Relaxed surfaces of MgCuBi (F-43m)

Miller indices refer to the conventional cell with roughly a = 6.3 Å. A slab's termination, or an adsorbate's site, needn't be the most stable one. Unless it was free, the lattice is the bulk crystal's, which may come from another functional.

A (110) slab (7 Bi, 7 Cu and 7 Mg atoms), relaxed in PBEsol:
21
Lattice="4.4806 0 0 0 6.3366 0 0 0 27.9019" pbc="T T F"
Bi 0 3.24 7.081
Mg 0 0.123 7.339
Cu 2.24 1.737 7.366
Bi 2.24 6.288 9.444
Mg 2.24 3.182 9.455
Cu 0 4.673 9.471
Cu 2.24 1.546 11.701
Bi 0 3.118 11.719
Mg 0 6.276 11.699
Mg 2.24 3.115 13.951
Cu 0 4.693 13.951
Bi 2.24 6.283 13.951
Cu 2.24 1.546 16.201
Bi 0 3.118 16.183
Mg 0 6.276 16.203
Mg 2.24 3.182 18.447
Cu 0 4.673 18.431
Bi 2.24 6.288 18.458
Cu 2.24 1.737 20.536
Mg 0 0.123 20.562
Bi 0 3.24 20.821

A (100) slab (10 Bi, 10 Cu and 10 Mg atoms), relaxed in PBEsol:
30
Lattice="6.3366 0 0 0 6.3366 0 0 0 30.3014" pbc="T T F"
Cu 1.584 4.752 7.803
Bi 3.269 0.102 8.711
Bi 6.236 3.067 8.711
Mg 6.286 0.049 8.946
Mg 3.219 3.12 8.946
Cu 1.584 1.584 10.416
Cu 4.752 4.752 10.416
Mg 0.013 3.18 11.896
Mg 3.155 6.325 11.896
Bi 6.332 0.003 12.037
Bi 3.173 3.165 12.037
Cu 4.752 1.584 13.575
Cu 1.584 4.752 13.579
Bi 3.166 0 15.151
Mg 6.333 0 15.151
Bi 0.002 3.168 15.151
Mg 3.171 3.168 15.151
Cu 1.584 1.584 16.723
Cu 4.752 4.752 16.727
Bi 3.173 3.171 18.264
Bi 6.332 6.333 18.264
Mg 3.155 0.011 18.406
Mg 0.013 3.157 18.406
Cu 4.752 1.584 19.885
Cu 1.584 4.752 19.886
Mg 3.219 3.217 21.355
Mg 6.286 6.288 21.355
Bi 6.236 3.27 21.59
Bi 3.269 6.235 21.59
Cu 1.584 1.584 22.498

A (331) slab (10 Bi, 10 Cu and 10 Mg atoms), relaxed in PBEsol with the first 12 atoms held:
30
Lattice="4.4806 0 0 2.2403 9.7653 0 0 0 28.2702" pbc="T T F"
Bi 4.481 4.112 11.591
Cu 2.24 2.57 11.955
Mg 4.481 1.028 12.318
Bi 2.24 7.709 13.045
Cu 4.481 6.168 13.408
Mg 2.24 4.626 13.772
Bi 2.24 1.542 14.499
Cu 0 0 14.862
Mg 4.481 8.223 15.225
Bi 4.481 5.14 15.952
Cu 2.24 3.598 16.316
Mg 4.481 2.056 16.679
Bi 4.481 3.068 7.126
Cu 2.24 1.747 7.824
Mg 4.481 0.21 8.131
Bi 2.24 6.801 8.504
Cu 4.481 5.197 8.905
Mg 2.24 3.807 9.35
Bi 2.24 0.467 10.224
Cu 2.24 8.666 10.523
Mg 4.481 7.114 10.713
Bi 2.24 8.747 17.449
Cu 4.481 7.186 17.777
Mg 2.24 5.717 18.099
Bi 2.24 2.527 18.902
Cu 4.481 1.032 19.216
Mg 4.481 9.229 19.662
Bi 4.481 6.306 20.447
Cu 2.24 4.815 20.475
Mg 4.481 3.311 20.748

A (111) slab (4 Bi, 4 Cu and 4 Mg atoms), relaxed in PBEsol with the first 6 atoms held:
12
Lattice="4.4806 0 0 -2.2403 3.8803 0 0 0 27.2645" pbc="T T F"
Bi 2.24 1.293 10.888
Cu 0 0 11.803
Mg 0 2.587 12.718
Bi 0 0 14.547
Cu 0 2.587 15.461
Mg 2.24 1.293 16.376
Bi 0 2.587 7.194
Cu 2.24 1.293 8.116
Mg 0 0 8.915
Bi 0 2.587 18.233
Cu 2.24 1.293 19.116
Mg 0 0 20.043
